Relaxed structures from a DFT study of interstitial H in amorphous In-Ga oxide (In:Ga = 1:1)

They can include metastable forms and reference structures, such as a clean host or a free molecule. Learned potentials proposed many of the starting structures, and made any amorphous part.

A periodic cell (Ga36HIn36O108, charge +1), relaxed in r2SCAN:
181
Lattice="13.2311 0 0 0 13.2311 0 0 0 13.2311" pbc="T T T"
O 8.377 9.719 -0.001
In 3.044 0.68 0.063
Ga 0.873 3.407 0.063
O 6.721 3.936 0.178
O 6.892 6.825 0.205
In 11.232 1.08 0.339
O 9.133 5.071 0.335
In 4.88 10.575 0.442
In 10.989 4.301 0.846
O 4.296 8.563 0.81
O 12.557 5.557 0.899
O 12.766 2.567 1.038
O 1.89 4.605 0.977
O 4.648 5.698 1.245
Ga 0.257 9.13 1.212
O 9.3 11.89 1.2
O 1.797 7.614 1.276
Ga 7.659 5.157 1.408
O 6.318 11.628 1.448
In 6.004 2.501 1.602
O 11.867 10.102 1.634
O 12.252 13.045 1.556
O 1.976 0.709 1.856
O 9.778 1.372 1.938
Ga 3.416 4.6 2.016
In 5.641 7.427 1.981
In 7.929 10.391 2.009
O 1.553 10.003 2.241
O 4.079 2.924 2.307
Ga 2.997 8.834 2.283
In 0.755 6.009 2.369
O 4.21 0.051 2.551
O 12.907 7.947 2.742
O 4.03 10.431 2.66
In 2.444 11.903 2.708
Ga 9.326 12.957 2.696
In 0.121 1.162 2.783
O 7.216 3.86 2.767
O 10.393 4.103 2.848
O 7.227 6.357 2.796
Ga 11.083 8.712 2.776
Ga 12.075 11.571 2.759
O 9.342 9.239 2.865
Ga 5.949 12.714 2.925
O 6.691 1.21 3.126
O 6.642 8.995 3.186
Ga 3.278 1.548 3.276
O 10.357 6.971 3.333
Ga 10.306 2.387 3.407
O 2.499 5.31 3.438
O 4.036 7.846 3.59
O 7.885 12.092 3.558
O 0.422 12.205 3.581
O 10.652 12.279 3.809
O 1.616 2.181 3.985
O 12.85 5.324 4.005
Ga 11.021 5.434 4.015
In 8.469 7.707 4.001
O 11.875 1.788 4.192
Ga 6.681 4.995 4.173
O 11.816 9.857 4.197
In 5.106 9.819 4.384
Ga 0.042 8.613 4.464
Ga 3.433 6.353 4.65
O 5.484 11.97 4.648
O 9.214 1.538 4.65
O 4.885 5.061 4.694
Ga 7.38 1.814 4.786
O 2.632 12.361 4.83
O 1.533 7.204 4.892
O 4.214 1.567 4.986
O 1.169 9.809 5.249
O 7.744 6.106 5.255
Ga 0.995 11.635 5.395
In 10.91 0.329 5.507
O 6.888 3.47 5.516
Ga 0.203 6.001 5.628
In 7.462 11.971 5.633
Ga 4.173 13.006 5.556
Ga 1.41 2.738 5.688
O 10.569 4.78 5.67
O 9.275 8.75 5.723
O 12.288 7.613 5.75
In 10.771 10.277 5.89
In 4.72 3.383 6.019
O 3.937 9.713 6.118
O 12.553 12.277 6.062
O 6.926 0.67 6.181
O 6.75 10.081 6.191
O 0.179 4.008 6.311
In 8.623 4.746 6.5
O 3.571 6.787 6.511
In 2.278 8.498 6.47
O 9.498 11.964 6.502
O 2.731 3.561 6.721
O 1.416 1.335 6.965
In 11.486 3.35 6.975
Ga 8.024 8.898 7
O 11.727 1.282 7.244
O 9.433 2.992 7.302
Ga 0.046 0.159 7.42
O 0.531 6.432 7.426
O 1.427 11.618 7.379
O 4.452 12.807 7.362
Ga 12.567 7.947 7.59
In 5.222 9.404 7.646
O 11.87 9.836 7.614
O 6.685 7.961 7.811
O 4.674 2.474 8.019
O 1.014 8.915 8.137
In 6.062 0.791 8.171
Ga 2.793 2.068 8.17
In 0.899 4.62 8.332
O 8.724 5.813 8.257
Ga 3.916 6.295 8.267
Ga 9.003 11.698 8.347
O 5.498 5.33 8.448
O 8.828 9.825 8.358
Ga 0.149 10.706 8.587
O 7.29 12.27 8.579
In 3.057 11.99 8.692
O 12.071 4.259 8.84
O 7.093 2.539 8.935
O 11.36 7.513 8.904
O 3.86 8.099 8.931
Ga 8.918 2.614 8.981
O 12.977 12.53 9.037
O 2.628 5.414 9.205
In 7.14 6.6 9.34
O 2.586 0.644 9.418
Ga 5.797 3.778 9.414
O 4.84 10.56 9.351
O 1.681 2.948 9.469
In 10.52 9.344 9.53
O 10.312 11.535 9.583
O 9.508 0.984 9.656
In 10.238 5.955 9.664
In 1.903 8.577 9.992
In 11.385 0.022 10.098
O 12.619 9.752 10.143
O 1.932 10.814 10.059
O 9.63 3.803 10.192
O 5.515 0.344 10.296
In 6.338 11.68 10.436
O 8.928 7.67 10.473
Ga 4.816 9.027 10.624
Ga 1.312 1.31 10.689
O 6.971 4.888 10.738
O 12.653 1.577 10.768
In 11.799 3.518 10.841
O 6.004 7.613 10.822
O 4.784 3.196 10.855
In 2.698 4.153 10.961
Ga 8.736 0.547 11.288
O 1.29 7.176 11.345
O 11.193 5.513 11.436
Ga 5.702 1.693 11.54
O 3.263 9.004 11.567
O 8.028 12.117 11.55
O 0.454 4.341 11.711
O 7.595 1.866 11.801
O 3.735 5.709 11.813
O 5.884 10.123 11.805
Ga 12.51 9.729 11.943
Ga 1.944 11.373 11.876
O 1.502 13.158 11.917
In 8.487 3.813 11.987
O 10.604 10.073 11.983
In 7.635 8.243 12.057
O 10.355 13.104 12.07
O 2.143 2.406 12.226
In 12.865 6.372 12.229
In 5.651 5.447 12.371
O 10.549 2.844 12.583
H 10.337 9.36 12.595
Ga 9.284 11.345 12.695
In 2.906 7.306 12.783
O 0.71 10.397 12.813
O 12.428 8.262 13.044
O 3.349 11.774 13.061
O 5.044 1.375 13.218

A periodic cell (Ga36HIn36O108, charge +1), relaxed in HSE06:
181
Lattice="13.2311 0 0 0 13.2311 0 0 0 13.2311" pbc="T T T"
In 3.039 0.681 0.053
Ga 0.875 3.406 0.059
O 6.706 3.906 0.187
O 6.853 6.78 0.232
In 11.246 1.099 0.325
O 9.105 5.056 0.34
In 4.854 10.578 0.458
In 10.972 4.333 0.835
O 4.298 8.55 0.814
O 12.549 5.566 0.89
O 12.784 2.549 1.025
O 1.863 4.572 1.034
Ga 0.244 9.128 1.219
O 9.284 11.854 1.178
O 4.667 5.649 1.296
O 1.795 7.595 1.267
Ga 7.627 5.153 1.412
O 6.309 11.588 1.467
O 12.261 13.055 1.53
In 5.989 2.495 1.619
O 11.864 10.094 1.656
O 1.995 0.692 1.85
O 9.776 1.348 1.913
Ga 3.401 4.584 2.048
In 5.613 7.4 2.008
In 7.926 10.363 1.997
O 1.564 9.996 2.202
O 4.075 2.91 2.328
Ga 2.988 8.816 2.274
In 0.747 6.001 2.37
O 4.215 0.03 2.568
In 0.14 1.162 2.75
O 4.016 10.414 2.66
Ga 12.092 11.59 2.726
In 2.447 11.891 2.7
Ga 9.333 12.932 2.661
O 7.196 3.861 2.765
O 10.416 4.088 2.835
O 7.217 6.353 2.81
O 12.909 7.951 2.751
Ga 11.077 8.711 2.797
O 9.322 9.204 2.856
Ga 5.956 12.705 2.922
O 6.696 1.199 3.121
O 6.627 8.98 3.191
Ga 3.282 1.525 3.281
Ga 10.311 2.366 3.374
O 10.356 6.966 3.354
O 2.489 5.32 3.457
O 7.898 12.082 3.541
O 4.017 7.833 3.587
O 0.437 12.19 3.556
O 10.664 12.274 3.772
O 1.622 2.152 3.988
O 12.846 5.345 4.01
Ga 11.02 5.42 4.012
In 8.464 7.684 4.006
O 11.881 1.759 4.132
Ga 6.678 4.974 4.185
O 11.795 9.83 4.223
In 5.098 9.814 4.365
Ga 0.03 8.601 4.483
O 9.231 1.539 4.637
O 5.497 11.948 4.641
O 4.884 5.056 4.717
Ga 3.431 6.346 4.667
Ga 7.397 1.801 4.785
O 2.645 12.344 4.82
O 1.515 7.204 4.926
O 4.219 1.545 4.986
O 1.173 9.806 5.231
O 7.752 6.081 5.252
Ga 1.011 11.631 5.386
In 10.939 0.313 5.452
O 6.879 3.446 5.505
Ga 4.186 12.987 5.549
Ga 0.191 5.999 5.644
In 7.474 11.959 5.603
Ga 1.417 2.733 5.682
O 10.578 4.779 5.672
O 9.242 8.727 5.74
O 12.284 7.618 5.781
In 10.741 10.218 5.897
In 4.726 3.355 6.002
O 12.604 12.313 6.042
O 3.968 9.672 6.101
O 6.949 0.646 6.173
O 6.769 10.107 6.241
O 0.187 4 6.301
In 8.649 4.784 6.524
O 3.544 6.784 6.521
In 2.281 8.515 6.46
O 9.505 11.929 6.473
O 2.746 3.541 6.709
O 1.417 1.343 6.968
In 11.486 3.359 6.98
Ga 8.02 8.911 7.041
O 11.707 1.295 7.176
O 9.436 3.041 7.331
Ga 0.025 0.205 7.397
O 1.476 11.575 7.374
O 4.467 12.806 7.356
O 0.471 6.392 7.454
Ga 12.571 7.926 7.618
O 11.901 9.859 7.597
In 5.221 9.407 7.652
O 6.686 7.987 7.856
O 4.688 2.467 8
O 1.015 8.892 8.133
In 6.076 0.8 8.162
Ga 2.811 2.071 8.161
In 0.904 4.595 8.331
O 8.694 5.827 8.282
Ga 3.896 6.304 8.275
Ga 8.998 11.719 8.318
O 8.867 9.838 8.378
O 5.473 5.347 8.492
Ga 0.207 10.735 8.57
O 7.311 12.307 8.609
In 3.069 12.011 8.686
O 12.116 4.178 8.837
O 7.093 2.551 8.944
O 11.318 7.569 8.925
O 3.844 8.112 8.92
Ga 8.917 2.661 9.005
O 12.986 12.561 9.001
O 2.61 5.421 9.214
O 4.867 10.567 9.346
O 2.595 0.651 9.403
Ga 5.796 3.784 9.43
In 7.097 6.602 9.379
In 10.64 9.482 9.436
O 1.716 2.95 9.469
O 10.335 11.613 9.526
O 9.545 1.049 9.683
In 10.159 6.039 9.731
In 1.931 8.592 9.974
In 11.411 0.066 10.091
O 12.656 9.816 10.138
O 1.957 10.827 10.05
O 9.612 3.854 10.222
O 5.523 0.358 10.295
In 6.342 11.71 10.445
O 8.797 7.522 10.539
Ga 4.823 9.084 10.647
Ga 1.328 1.328 10.679
O 12.672 1.603 10.759
In 11.798 3.547 10.836
O 6.922 4.881 10.771
O 4.771 3.189 10.855
O 5.969 7.657 10.854
In 2.696 4.157 10.959
Ga 8.763 0.558 11.287
O 1.282 7.225 11.338
O 11.236 5.546 11.402
Ga 5.704 1.697 11.547
O 8.058 12.122 11.526
O 3.258 9.027 11.563
O 0.466 4.356 11.719
O 7.601 1.861 11.801
O 5.843 10.201 11.823
O 3.697 5.688 11.885
Ga 12.51 9.735 11.938
O 10.594 10.067 11.929
Ga 1.94 11.379 11.875
O 1.537 13.171 11.892
In 8.459 3.814 11.993
In 7.608 8.177 12.104
O 10.38 13.123 12.062
O 2.145 2.415 12.225
In 12.888 6.38 12.231
In 5.61 5.401 12.413
H 10.302 9.334 12.498
O 10.575 2.874 12.586
Ga 9.269 11.318 12.677
In 2.891 7.343 12.762
O 0.686 10.43 12.805
O 12.44 8.272 13.034
O 3.326 11.773 13.086
O 5.032 1.375 13.219
O 8.369 9.687 13.208

A periodic cell (Ga36HIn36O108, charge +1), relaxed in r2SCAN:
181
Lattice="13.2311 0 0 0 13.2311 0 0 0 13.2311" pbc="T T T"
O 8.319 9.631 0.041
In 3.058 0.665 0.078
Ga 0.897 3.351 0.056
H 11.371 8.159 0.051
O 6.694 3.92 0.174
O 6.867 6.758 0.24
In 11.262 1.077 0.311
O 9.12 5.06 0.33
In 4.895 10.577 0.442
In 10.991 4.307 0.833
O 4.297 8.572 0.84
O 12.48 5.674 0.899
O 12.765 2.578 1.04
O 1.83 4.609 0.991
O 9.332 11.825 1.126
O 4.55 5.757 1.214
O 1.742 7.681 1.256
Ga 0.314 9.184 1.266
Ga 7.64 5.168 1.395
O 6.327 11.638 1.44
O 12.291 13.036 1.527
In 5.996 2.495 1.601
O 11.881 10.08 1.621
O 1.99 0.743 1.865
O 9.793 1.348 1.911
Ga 3.377 4.615 2.015
In 5.628 7.417 2.005
In 7.928 10.38 2.007
O 4.067 2.949 2.289
Ga 3.018 8.86 2.311
O 1.581 10.036 2.304
In 0.723 6.03 2.365
O 4.231 0.081 2.55
Ga 9.359 12.908 2.613
O 4.062 10.442 2.684
Ga 12.107 11.581 2.747
In 2.487 11.932 2.704
In 0.13 1.16 2.786
O 7.189 3.877 2.756
O 10.399 4.092 2.835
O 7.224 6.366 2.809
O 12.907 7.977 2.758
Ga 11.081 8.735 2.853
Ga 5.969 12.726 2.914
O 9.351 9.296 2.959
O 6.698 1.224 3.126
O 6.648 8.99 3.2
Ga 3.284 1.574 3.28
O 10.34 6.988 3.338
Ga 10.306 2.368 3.385
O 2.472 5.347 3.433
O 7.906 12.104 3.517
O 4.025 7.849 3.607
O 0.447 12.219 3.577
O 10.675 12.289 3.765
O 1.622 2.201 3.986
Ga 10.994 5.433 4.005
O 12.825 5.361 4.009
In 8.451 7.723 4.037
O 11.879 1.781 4.174
Ga 6.672 5.002 4.175
O 11.849 9.889 4.213
In 5.128 9.828 4.404
Ga 0.07 8.627 4.493
O 5.506 11.981 4.64
O 9.23 1.568 4.663
O 4.867 5.073 4.692
Ga 3.412 6.361 4.672
Ga 7.394 1.822 4.786
O 2.658 12.387 4.827
O 1.516 7.213 4.934
O 4.223 1.589 4.984
O 1.206 9.826 5.248
O 7.728 6.112 5.265
Ga 1.034 11.651 5.403
In 10.921 0.314 5.483
O 6.882 3.478 5.511
Ga 0.163 6.019 5.646
In 7.481 11.969 5.6
Ga 4.202 13.027 5.555
Ga 1.419 2.751 5.689
O 10.558 4.794 5.667
O 12.278 7.664 5.776
O 9.293 8.717 5.784
In 10.779 10.235 5.913
In 4.72 3.402 6.028
O 3.962 9.719 6.127
O 12.603 12.303 6.067
O 6.94 0.667 6.168
O 6.786 10.079 6.206
O 0.168 4.003 6.294
O 9.509 11.944 6.442
In 8.613 4.751 6.505
O 3.558 6.795 6.535
In 2.294 8.526 6.499
O 2.728 3.58 6.728
O 1.437 1.34 6.963
In 11.471 3.353 6.964
Ga 8.051 8.907 7.07
O 11.716 1.283 7.234
O 9.424 2.997 7.306
Ga 0.046 0.201 7.42
O 1.496 11.575 7.389
O 4.465 12.829 7.36
O 0.445 6.404 7.453
Ga 12.56 7.956 7.634
O 11.912 9.863 7.628
In 5.235 9.395 7.659
O 6.7 7.972 7.857
O 4.678 2.475 8.015
In 6.082 0.79 8.165
Ga 2.809 2.056 8.174
O 1.029 8.896 8.151
In 0.898 4.592 8.319
O 8.703 5.81 8.253
Ga 3.884 6.316 8.305
Ga 9.015 11.732 8.298
O 8.85 9.85 8.426
O 5.458 5.33 8.471
Ga 0.188 10.743 8.567
O 7.305 12.277 8.553
In 3.106 11.989 8.718
O 12.079 4.218 8.832
O 7.086 2.539 8.933
Ga 8.911 2.623 8.989
O 11.329 7.591 8.962
O 3.847 8.12 8.959
O 13.07 12.582 9.052
O 2.587 5.427 9.224
O 4.868 10.564 9.349
O 2.626 0.643 9.438
Ga 5.78 3.763 9.414
In 7.108 6.574 9.369
O 10.446 11.646 9.365
O 1.692 2.93 9.461
In 10.612 9.491 9.564
O 9.501 1.005 9.664
In 10.193 6.003 9.683
In 11.415 0.085 10.062
In 1.825 8.65 10.065
O 2.013 10.849 10.123
O 9.613 3.823 10.198
O 12.793 9.761 10.166
O 5.54 0.314 10.296
In 6.391 11.659 10.425
O 8.802 7.487 10.511
Ga 4.793 9.025 10.634
Ga 1.327 1.268 10.688
O 6.936 4.841 10.74
O 12.69 1.596 10.783
In 11.771 3.508 10.82
O 4.773 3.155 10.854
In 2.712 4.112 10.94
O 5.952 7.588 10.882
Ga 8.781 0.499 11.313
O 11.208 5.514 11.417
O 1.276 7.239 11.443
Ga 5.721 1.663 11.539
O 8.123 12.031 11.502
O 3.252 9.004 11.608
O 0.462 4.29 11.71
O 10.583 10.139 11.712
O 7.612 1.815 11.82
O 3.701 5.679 11.814
O 5.847 10.149 11.805
Ga 12.367 9.895 11.945
Ga 1.937 11.336 11.942
O 1.507 13.128 11.945
In 8.47 3.783 11.991
O 10.434 13.153 12.021
In 7.639 8.153 12.09
O 2.164 2.376 12.231
In 12.924 6.266 12.179
In 5.624 5.422 12.355
O 10.559 2.86 12.58
Ga 9.323 11.131 12.651
In 2.945 7.292 12.822
O 0.664 10.296 12.836
O 12.28 8.246 12.961
O 5.053 1.344 13.216
O 3.264 11.73 13.218

A periodic cell (Ga36HIn36O108, charge +1), relaxed in HSE06:
181
Lattice="13.2311 0 0 0 13.2311 0 0 0 13.2311" pbc="T T T"
H 11.375 8.164 0.043
O 8.241 9.609 0.013
O 3.22 11.734 0.041
In 3.05 0.673 0.076
Ga 0.903 3.364 0.057
O 6.7 3.87 0.188
O 6.831 6.705 0.241
In 11.276 1.103 0.306
O 9.101 5.056 0.335
In 4.861 10.593 0.474
In 10.981 4.341 0.831
O 4.298 8.557 0.844
O 12.492 5.671 0.88
O 12.788 2.563 1.029
O 1.823 4.592 1.032
O 9.309 11.779 1.102
O 1.738 7.671 1.241
O 4.6 5.683 1.268
Ga 0.315 9.185 1.268
Ga 7.618 5.147 1.403
O 6.314 11.611 1.47
O 12.3 13.046 1.505
In 5.98 2.481 1.627
O 11.893 10.073 1.641
O 2.007 0.734 1.867
O 9.787 1.319 1.889
Ga 3.37 4.598 2.048
In 5.609 7.391 2.017
In 7.91 10.354 2.002
O 4.063 2.932 2.316
Ga 3.017 8.843 2.309
O 1.598 10.027 2.281
In 0.721 6.028 2.365
O 4.231 0.063 2.573
Ga 9.362 12.875 2.577
O 4.055 10.425 2.692
Ga 12.123 11.596 2.715
In 2.491 11.92 2.698
In 0.147 1.158 2.76
O 7.175 3.87 2.762
O 10.423 4.073 2.825
O 7.214 6.356 2.809
O 12.915 7.977 2.764
Ga 11.083 8.726 2.861
O 9.332 9.222 2.878
Ga 5.97 12.718 2.925
O 6.702 1.211 3.133
O 6.636 8.971 3.205
Ga 3.282 1.552 3.292
Ga 10.306 2.342 3.355
O 2.466 5.359 3.446
O 10.353 6.97 3.356
O 7.92 12.085 3.51
O 4.017 7.83 3.599
O 0.459 12.203 3.555
O 10.684 12.279 3.728
O 1.622 2.175 3.996
Ga 11.002 5.411 4.008
O 12.831 5.371 4.013
In 8.454 7.691 4.015
O 11.881 1.749 4.119
Ga 6.666 4.982 4.186
O 11.814 9.857 4.236
In 5.13 9.823 4.395
Ga 0.052 8.616 4.51
O 5.515 11.968 4.645
O 9.243 1.568 4.654
O 4.867 5.064 4.714
Ga 3.412 6.357 4.686
Ga 7.41 1.813 4.792
O 2.665 12.368 4.823
O 4.223 1.569 4.991
O 1.505 7.215 4.958
O 7.744 6.084 5.249
O 1.197 9.82 5.242
In 10.943 0.295 5.434
Ga 1.043 11.644 5.397
O 6.874 3.458 5.509
In 7.493 11.964 5.582
Ga 4.205 13.01 5.558
Ga 1.421 2.744 5.69
O 10.567 4.787 5.671
Ga 0.16 6.018 5.658
O 12.275 7.658 5.8
O 9.249 8.711 5.756
In 10.748 10.183 5.926
In 4.722 3.375 6.015
O 12.641 12.33 6.049
O 3.985 9.672 6.112
O 6.958 0.65 6.168
O 6.784 10.107 6.233
O 0.175 3.996 6.295
O 9.517 11.922 6.423
In 8.632 4.776 6.519
O 3.533 6.789 6.542
In 2.291 8.536 6.494
O 2.741 3.559 6.72
O 1.434 1.347 6.971
In 11.47 3.359 6.969
Ga 8.037 8.923 7.065
O 11.7 1.297 7.164
O 9.427 3.038 7.33
Ga 0.023 0.239 7.4
O 1.523 11.528 7.394
O 4.461 12.843 7.367
O 0.408 6.375 7.471
O 11.917 9.87 7.614
Ga 12.561 7.943 7.653
In 5.229 9.39 7.666
O 6.702 7.983 7.858
O 4.689 2.483 8.011
O 1.022 8.877 8.149
In 6.088 0.805 8.16
Ga 2.821 2.061 8.168
In 0.901 4.579 8.32
O 8.683 5.814 8.273
Ga 3.869 6.33 8.312
Ga 9.015 11.74 8.28
O 8.889 9.855 8.394
O 5.444 5.359 8.522
Ga 0.186 10.756 8.539
O 7.325 12.312 8.58
In 3.096 12.004 8.719
O 12.105 4.17 8.831
O 7.087 2.559 8.94
O 3.828 8.135 8.943
Ga 8.911 2.649 9.004
O 11.303 7.619 8.965
O 13.053 12.596 9.01
O 2.576 5.435 9.231
O 4.89 10.581 9.33
O 2.623 0.652 9.427
Ga 5.787 3.781 9.431
In 7.087 6.593 9.385
O 10.437 11.679 9.358
O 1.722 2.943 9.462
In 10.648 9.545 9.537
O 9.528 1.043 9.672
In 10.174 6.028 9.695
In 1.865 8.67 10.039
In 11.427 0.101 10.063
O 2.037 10.859 10.142
O 9.609 3.846 10.218
O 12.78 9.816 10.151
O 5.547 0.357 10.292
In 6.386 11.715 10.433
O 8.784 7.419 10.543
Ga 1.342 1.292 10.685
Ga 4.816 9.114 10.661
O 12.706 1.615 10.753
In 11.779 3.522 10.822
O 6.914 4.866 10.779
O 4.783 3.182 10.877
In 2.709 4.131 10.94
O 5.993 7.71 10.863
Ga 8.808 0.51 11.31
O 11.246 5.533 11.38
O 1.262 7.286 11.424
O 8.141 12.046 11.491
Ga 5.731 1.681 11.553
O 3.26 9.012 11.595
O 0.48 4.309 11.716
O 10.57 10.13 11.703
O 7.627 1.821 11.811
O 5.75 10.304 11.825
O 3.682 5.677 11.872
Ga 12.359 9.895 11.933
O 1.536 13.147 11.932
In 8.465 3.791 11.992
Ga 1.927 11.349 11.957
O 10.466 13.205 12.008
In 7.669 8.052 12.126
O 2.168 2.393 12.23
In 12.94 6.278 12.169
In 5.584 5.337 12.41
O 10.588 2.897 12.59
Ga 9.273 11.079 12.634
In 2.925 7.334 12.792
O 0.643 10.31 12.831
O 12.278 8.252 12.954
O 5.041 1.348 13.22

A periodic cell (Ga36HIn36O108, charge -1), relaxed in r2SCAN:
181
Lattice="13.2311 0 0 0 13.2311 0 0 0 13.2311" pbc="T T T"
O 8.291 9.693 0.02
O 3.191 11.762 0.044
In 3.046 0.707 0.083
Ga 0.863 3.421 0.08
O 6.655 3.981 0.153
O 6.877 6.865 0.21
In 11.283 1.1 0.314
O 9.093 5.055 0.337
In 4.826 10.591 0.474
O 4.234 8.567 0.844
In 10.951 4.317 0.857
O 12.518 5.57 0.949
O 1.852 4.618 1.027
O 12.767 2.584 1.065
O 9.356 11.841 1.139
Ga 0.251 9.134 1.237
O 4.58 5.756 1.253
O 1.77 7.599 1.322
Ga 7.599 5.187 1.371
O 6.296 11.627 1.46
O 12.33 13.067 1.516
In 5.99 2.501 1.552
O 11.869 10.112 1.685
O 1.995 0.767 1.88
O 9.804 1.367 1.91
Ga 3.397 4.623 2.041
In 5.619 7.457 1.966
In 7.926 10.396 1.985
O 4.073 2.938 2.284
Ga 2.978 8.827 2.324
O 1.549 10.002 2.255
In 0.724 6.024 2.415
O 4.224 0.067 2.554
Ga 9.357 12.925 2.616
O 7.186 3.865 2.728
O 4.024 10.424 2.701
Ga 12.117 11.616 2.727
In 2.459 11.912 2.666
In 0.138 1.183 2.797
O 7.176 6.352 2.787
O 12.898 7.973 2.81
Ga 11.072 8.743 2.825
O 10.393 4.089 2.865
O 9.325 9.25 2.885
Ga 5.966 12.725 2.921
O 6.697 1.226 3.089
O 6.63 8.994 3.171
Ga 3.287 1.563 3.28
O 10.348 6.962 3.31
Ga 10.319 2.361 3.4
O 2.477 5.316 3.478
O 7.911 12.111 3.528
O 4.016 7.848 3.634
O 0.46 12.211 3.57
O 10.707 12.34 3.727
In 8.435 7.674 3.943
O 1.631 2.205 4.01
Ga 10.999 5.434 4.023
O 12.829 5.357 4.061
O 11.894 1.796 4.2
Ga 6.66 4.97 4.154
O 11.767 9.852 4.291
In 5.122 9.813 4.402
Ga 0.022 8.648 4.53
O 5.511 11.968 4.643
O 9.234 1.56 4.66
O 4.87 5.055 4.7
Ga 3.418 6.354 4.689
Ga 7.397 1.81 4.753
O 2.669 12.38 4.814
O 4.227 1.578 4.98
O 1.508 7.212 4.969
O 7.733 6.067 5.223
O 1.205 9.825 5.261
Ga 1.059 11.653 5.416
In 10.957 0.277 5.481
O 6.887 3.457 5.49
In 7.479 11.965 5.627
Ga 4.207 13.016 5.556
Ga 1.438 2.763 5.711
O 10.573 4.791 5.687
Ga 0.166 6.03 5.691
O 9.239 8.562 5.686
O 12.275 7.67 5.848
In 4.739 3.38 6.032
In 10.703 10.052 6.033
O 6.921 0.673 6.134
O 3.979 9.716 6.141
O 12.679 12.361 6.064
O 6.788 10.044 6.176
O 0.185 4.006 6.332
O 9.569 11.956 6.356
In 8.617 4.743 6.496
O 3.568 6.789 6.542
In 2.312 8.53 6.512
O 2.756 3.581 6.739
O 1.456 1.357 6.992
In 11.48 3.342 6.981
Ga 8.035 8.828 6.991
O 11.718 1.275 7.258
O 9.429 2.996 7.314
Ga 0.071 0.211 7.445
O 1.54 11.588 7.422
O 4.481 12.815 7.356
O 0.463 6.406 7.501
Ga 12.603 7.972 7.698
In 5.246 9.423 7.693
O 12.002 9.89 7.676
O 6.707 7.984 7.877
O 4.7 2.435 7.999
O 9.19 9.82 8.031
In 6.119 0.735 8.171
Ga 2.835 2.054 8.191
O 8.696 5.815 8.234
O 1.075 8.891 8.182
Ga 9.077 11.714 8.191
Ga 3.899 6.318 8.311
In 0.898 4.594 8.363
O 5.462 5.297 8.441
O 7.348 12.195 8.351
Ga 0.27 10.758 8.632
O 12.085 4.21 8.844
In 3.154 11.986 8.766
O 7.09 2.519 8.921
Ga 8.909 2.639 9
O 11.322 7.608 8.982
O 3.867 8.113 8.95
O 13.056 12.585 9.072
O 2.636 5.373 9.22
Ga 5.759 3.724 9.402
In 7.085 6.552 9.366
O 4.801 10.576 9.368
O 10.385 11.668 9.402
O 2.657 0.65 9.461
O 1.698 2.923 9.478
In 10.665 9.537 9.578
O 9.489 1.027 9.687
In 10.157 6.037 9.708
In 11.404 0.11 10.067
H 7.575 9.876 10.119
O 1.96 10.879 10.139
O 9.601 3.85 10.202
In 1.703 8.647 10.15
O 12.825 9.698 10.23
O 5.704 0.168 10.273
In 6.599 11.431 10.366
O 8.725 7.432 10.512
Ga 4.706 9.007 10.643
Ga 1.325 1.315 10.686
O 6.897 4.814 10.714
O 12.684 1.629 10.763
O 4.745 3.04 10.792
In 11.779 3.556 10.852
O 5.854 7.528 10.877
In 2.711 4.112 10.969
Ga 8.784 0.546 11.355
O 11.188 5.547 11.43
O 1.292 7.065 11.38
Ga 5.733 1.569 11.482
O 3.162 8.968 11.621
O 0.424 4.336 11.74
O 10.583 10.171 11.687
O 8.078 12.146 11.669
O 7.601 1.86 11.832
O 3.707 5.635 11.87
O 5.722 10.083 11.884
O 1.514 13.198 11.944
In 8.442 3.816 11.981
In 7.53 8.347 11.97
Ga 12.331 9.779 12.046
Ga 1.861 11.395 11.963
O 10.46 13.194 12.02
O 2.143 2.425 12.259
In 5.659 5.549 12.323
In 12.834 6.383 12.278
O 10.555 2.879 12.587
Ga 9.331 11.154 12.653
In 2.887 7.244 12.836
O 0.584 10.46 12.867
O 12.448 8.267 13.096
O 5.056 1.327 13.18
